Relaxed structures from a DFT study of SiMe3Cl adsorbed on Si(100)-(2×1), with one Cl on each dimer atom

They can include metastable forms and reference structures, such as a clean host or a free molecule. Learned potentials proposed many of the starting structures, and made any amorphous part.

A slab (C3Cl9H25Si57), relaxed in r2SCAN+rVV10 with the first 32 atoms held:
94
Lattice="10.8715 0 0 0 10.8715 0 0 0 32" pbc="T T F"
H 0.805 0.805 5.004
H 6.24 0.804 5
H 1.913 1.913 5.004
H 7.35 1.914 5
H 3.523 3.523 5.004
H 8.958 3.522 5
H 4.63 4.63 5.004
H 10.068 4.632 5
H 0.804 6.24 5
H 6.241 6.241 5.004
H 7.348 7.348 5.004
H 1.914 7.35 5
H 3.522 8.958 5
H 8.959 8.959 5.004
H 4.632 10.068 5
H 10.066 10.066 5.004
Si 0 0 5.927
Si 5.436 0 5.927
Si 2.718 2.718 5.927
Si 8.154 2.718 5.927
Si 0 5.436 5.927
Si 5.436 5.436 5.927
Si 2.718 8.154 5.927
Si 8.154 8.154 5.927
Si 4.077 1.359 7.286
Si 9.513 1.359 7.286
Si 1.359 4.077 7.286
Si 6.795 4.077 7.286
Si 4.077 6.795 7.286
Si 9.513 6.795 7.286
Si 1.359 9.513 7.286
Si 6.795 9.513 7.286
Si 8.132 0.022 8.643
Si 5.458 2.696 8.642
Si 10.85 2.74 8.643
Si 8.175 5.414 8.642
Si 2.696 5.458 8.643
Si 0.022 8.133 8.642
Si 5.414 8.176 8.643
Si 2.74 10.85 8.641
Si 1.359 1.357 9.921
Si 4.077 4.077 9.921
Si 6.796 6.795 9.922
Si 9.513 9.513 9.922
Si 6.795 1.36 10.077
Si 9.511 4.077 10.077
Si 1.358 6.796 10.076
Si 4.077 9.515 10.076
Si -0.001 0.001 11.245
Si 2.719 2.715 11.241
Si 5.436 5.436 11.243
Si 8.156 8.153 11.244
Si 5.436 0.003 11.474
Si 8.153 2.719 11.475
Si 10.87 5.437 11.471
Si 2.716 8.157 11.471
Si 9.579 1.295 12.726
Si 4.012 1.427 12.727
Si 1.423 4.01 12.714
Si 6.728 4.143 12.727
Si 4.141 6.732 12.718
Si 9.449 6.861 12.727
Si 6.863 9.45 12.721
Si 1.293 9.58 12.726
Si 2.213 0.507 13.937
Si 0.504 2.219 13.938
Si 4.927 3.229 13.938
Si 3.214 4.937 13.925
Si 7.649 5.941 13.938
Si 5.94 7.652 13.926
Si 10.37 8.658 13.942
Si 8.658 10.369 13.938
Cl 2.704 0.003 15.872
Cl 0.01 2.722 15.87
Cl 5.409 2.752 15.883
Cl 2.684 5.423 15.853
Cl 8.129 5.457 15.88
Cl 5.44 8.15 15.862
Cl 10.869 8.158 15.876
Cl 8.154 10.869 15.871
H 2.843 8.095 17.441
H 4.854 5.696 17.836
C 3 8.355 18.489
H 3.804 9.095 18.535
C 4.959 5.997 18.879
H 2.086 8.825 18.86
H 5.824 6.662 18.952
Cl 1.835 5.52 19.304
H 5.169 5.104 19.471
Si 3.429 6.853 19.499
C 3.571 7.269 21.305
H 4.407 7.952 21.476
H 2.662 7.75 21.67
H 3.74 6.371 21.902

A slab (C3Cl9H25Si57), relaxed in r2SCAN+rVV10 with the first 32 atoms held:
94
Lattice="10.8715 0 0 0 10.8715 0 0 0 32" pbc="T T F"
H 0.805 0.805 5.004
H 6.24 0.804 5
H 1.913 1.913 5.004
H 7.35 1.914 5
H 3.523 3.523 5.004
H 8.958 3.522 5
H 4.63 4.63 5.004
H 10.068 4.632 5
H 0.804 6.24 5
H 6.241 6.241 5.004
H 7.348 7.348 5.004
H 1.914 7.35 5
H 3.522 8.958 5
H 8.959 8.959 5.004
H 4.632 10.068 5
H 10.066 10.066 5.004
Si 0 0 5.927
Si 5.436 0 5.927
Si 2.718 2.718 5.927
Si 8.154 2.718 5.927
Si 0 5.436 5.927
Si 5.436 5.436 5.927
Si 2.718 8.154 5.927
Si 8.154 8.154 5.927
Si 4.077 1.359 7.286
Si 9.513 1.359 7.286
Si 1.359 4.077 7.286
Si 6.795 4.077 7.286
Si 4.077 6.795 7.286
Si 9.513 6.795 7.286
Si 1.359 9.513 7.286
Si 6.795 9.513 7.286
Si 8.132 0.022 8.643
Si 5.458 2.696 8.642
Si 10.85 2.739 8.643
Si 8.175 5.414 8.642
Si 2.696 5.458 8.643
Si 0.021 8.133 8.642
Si 5.415 8.176 8.643
Si 2.74 10.849 8.641
Si 1.359 1.356 9.921
Si 4.077 4.077 9.921
Si 6.796 6.795 9.922
Si 9.512 9.513 9.923
Si 6.795 1.359 10.077
Si 9.511 4.077 10.076
Si 1.358 6.796 10.076
Si 4.077 9.514 10.077
Si 10.87 0 11.246
Si 2.719 2.714 11.239
Si 5.437 5.435 11.242
Si 8.155 8.153 11.246
Si 5.436 0.001 11.475
Si 8.153 2.718 11.475
Si 10.869 5.437 11.47
Si 2.716 8.157 11.472
Si 9.578 1.294 12.727
Si 4.011 1.426 12.726
Si 1.422 4.008 12.711
Si 6.728 4.142 12.726
Si 4.143 6.731 12.717
Si 9.448 6.861 12.728
Si 6.861 9.448 12.726
Si 1.292 9.579 12.727
Si 2.212 0.508 13.937
Si 0.503 2.219 13.938
Si 4.926 3.228 13.937
Si 3.213 4.936 13.92
Si 7.651 5.938 13.939
Si 5.94 7.647 13.932
Si 10.369 8.657 13.944
Si 8.658 10.368 13.94
Cl 2.671 5.426 15.843
Cl 2.706 0.008 15.872
Cl 0.013 2.722 15.871
Cl 5.409 2.75 15.882
Cl 8.138 5.449 15.879
Cl 5.44 8.134 15.872
Cl 10.867 8.157 15.878
Cl 8.154 10.868 15.874
H 2.817 8.14 17.385
H 4.66 5.648 17.951
C 2.909 8.4 18.441
H 3.756 9.084 18.547
H 2.004 8.935 18.735
C 4.675 5.93 19.005
Cl 1.497 5.653 19.148
H 5.569 6.537 19.177
Si 3.151 6.881 19.485
H 4.768 5.019 19.599
C 3.162 7.295 21.298
H 4.01 7.941 21.536
H 2.248 7.816 21.588
H 3.243 6.393 21.907

A slab (C3Cl9H25Si57), relaxed in r2SCAN+rVV10 with the first 32 atoms held:
94
Lattice="10.8715 0 0 0 10.8715 0 0 0 32" pbc="T T F"
H 0.805 0.805 5.004
H 6.24 0.804 5
H 1.913 1.913 5.004
H 7.35 1.914 5
H 3.523 3.523 5.004
H 8.958 3.522 5
H 4.63 4.63 5.004
H 10.068 4.632 5
H 0.804 6.24 5
H 6.241 6.241 5.004
H 7.348 7.348 5.004
H 1.914 7.35 5
H 3.522 8.958 5
H 8.959 8.959 5.004
H 4.632 10.068 5
H 10.066 10.066 5.004
Si 0 0 5.927
Si 5.436 0 5.927
Si 2.718 2.718 5.927
Si 8.154 2.718 5.927
Si 0 5.436 5.927
Si 5.436 5.436 5.927
Si 2.718 8.154 5.927
Si 8.154 8.154 5.927
Si 4.077 1.359 7.286
Si 9.513 1.359 7.286
Si 1.359 4.077 7.286
Si 6.795 4.077 7.286
Si 4.077 6.795 7.286
Si 9.513 6.795 7.286
Si 1.359 9.513 7.286
Si 6.795 9.513 7.286
Si 8.132 0.022 8.643
Si 5.457 2.697 8.642
Si 10.85 2.74 8.643
Si 8.175 5.415 8.643
Si 2.696 5.458 8.643
Si 0.022 8.132 8.642
Si 5.414 8.176 8.643
Si 2.74 10.85 8.643
Si 1.36 1.36 9.922
Si 4.078 4.078 9.922
Si 6.794 6.795 9.925
Si 9.512 9.51 9.921
Si 6.793 1.359 10.077
Si 9.513 4.079 10.076
Si 1.36 6.797 10.077
Si 4.077 9.513 10.079
Si 2.72 2.718 11.244
Si 5.435 5.436 11.247
Si 8.153 8.155 11.247
Si 0.001 10.869 11.239
Si 5.436 0.001 11.476
Si 8.151 2.72 11.471
Si -0.001 5.44 11.473
Si 2.718 8.155 11.476
Si 9.576 1.292 12.713
Si 4.012 1.426 12.728
Si 1.426 4.016 12.719
Si 6.731 4.144 12.727
Si 4.143 6.73 12.729
Si 9.447 6.862 12.728
Si 6.861 9.449 12.729
Si 1.294 9.581 12.726
Si 2.209 0.511 13.938
Si 0.497 2.219 13.921
Si 4.936 3.221 13.942
Si 3.223 4.929 13.938
Si 7.652 5.939 13.944
Si 5.941 7.651 13.941
Si 10.367 8.663 13.936
Si 8.657 10.375 13.941
Cl 10.825 2.712 15.843
Cl 2.69 0.033 15.884
Cl 8.171 0.009 15.874
Cl 5.432 2.731 15.879
Cl 2.719 5.413 15.878
Cl 8.143 5.429 15.876
Cl 5.44 8.15 15.876
Cl 10.864 8.165 15.872
H 0.08 5.436 17.394
H 1.505 2.825 18.308
C 10.85 5.71 18.445
H 9.971 6.351 18.541
H 0.858 6.296 18.726
Cl 9.033 3.136 18.852
C 1.318 3.093 19.349
Si 10.704 4.198 19.516
H 2.207 3.603 19.73
H 1.188 2.171 19.918
C 10.39 4.647 21.293
H 9.49 5.256 21.391
H 0.359 5.218 21.695
H 10.263 3.755 21.908

A slab (C3Cl9H25Si57), relaxed in r2SCAN+rVV10 with the first 32 atoms held:
94
Lattice="10.8715 0 0 0 10.8715 0 0 0 32" pbc="T T F"
H 0.805 0.805 5.004
H 6.24 0.804 5
H 1.913 1.913 5.004
H 7.35 1.914 5
H 3.523 3.523 5.004
H 8.958 3.522 5
H 4.63 4.63 5.004
H 10.068 4.632 5
H 0.804 6.24 5
H 6.241 6.241 5.004
H 7.348 7.348 5.004
H 1.914 7.35 5
H 3.522 8.958 5
H 8.959 8.959 5.004
H 4.632 10.068 5
H 10.066 10.066 5.004
Si 0 0 5.927
Si 5.436 0 5.927
Si 2.718 2.718 5.927
Si 8.154 2.718 5.927
Si 0 5.436 5.927
Si 5.436 5.436 5.927
Si 2.718 8.154 5.927
Si 8.154 8.154 5.927
Si 4.077 1.359 7.286
Si 9.513 1.359 7.286
Si 1.359 4.077 7.286
Si 6.795 4.077 7.286
Si 4.077 6.795 7.286
Si 9.513 6.795 7.286
Si 1.359 9.513 7.286
Si 6.795 9.513 7.286
Si 8.132 0.022 8.642
Si 5.457 2.696 8.643
Si 10.851 2.739 8.643
Si 8.176 5.414 8.643
Si 2.696 5.458 8.642
Si 0.022 8.132 8.643
Si 5.413 8.177 8.642
Si 2.739 10.851 8.644
Si 1.359 1.359 9.927
Si 4.074 4.076 9.921
Si 6.794 6.795 9.92
Si 9.514 9.515 9.921
Si 6.795 1.358 10.077
Si 9.514 4.076 10.077
Si 1.36 6.795 10.077
Si 4.077 9.513 10.078
Si -0.001 0 11.249
Si 2.718 2.719 11.249
Si 5.433 5.435 11.239
Si 8.154 8.156 11.239
Si 5.435 0.001 11.475
Si 8.155 2.716 11.473
Si 0.003 5.435 11.473
Si 2.717 8.155 11.475
Si 9.578 1.294 12.731
Si 4.012 1.425 12.73
Si 1.424 4.012 12.731
Si 6.727 4.141 12.715
Si 4.142 6.728 12.722
Si 9.448 6.862 12.716
Si 6.862 9.448 12.723
Si 1.293 9.578 12.73
Si 2.213 0.505 13.942
Si 0.501 2.217 13.947
Si 4.936 3.224 13.94
Si 3.224 4.934 13.941
Si 7.655 5.935 13.922
Si 5.943 7.646 13.928
Si 10.366 8.654 13.939
Si 8.657 10.366 13.941
Cl 8.176 5.412 15.843
Cl 2.711 0.007 15.877
Cl 0.005 2.714 15.88
Cl 5.441 2.745 15.878
Cl 2.742 5.43 15.881
Cl 5.44 8.147 15.864
Cl 10.848 8.147 15.877
Cl 8.16 10.849 15.88
H 8.059 7.825 17.617
H 5.821 5.57 17.692
C 7.867 7.994 18.678
C 5.686 5.798 18.75
H 4.882 6.535 18.833
H 7.129 8.796 18.761
H 8.795 8.34 19.138
H 5.36 4.886 19.255
Cl 8.718 4.985 19.284
Si 7.249 6.453 19.515
C 7.038 6.724 21.342
H 6.277 7.486 21.528
H 6.726 5.806 21.844
H 7.97 7.059 21.8
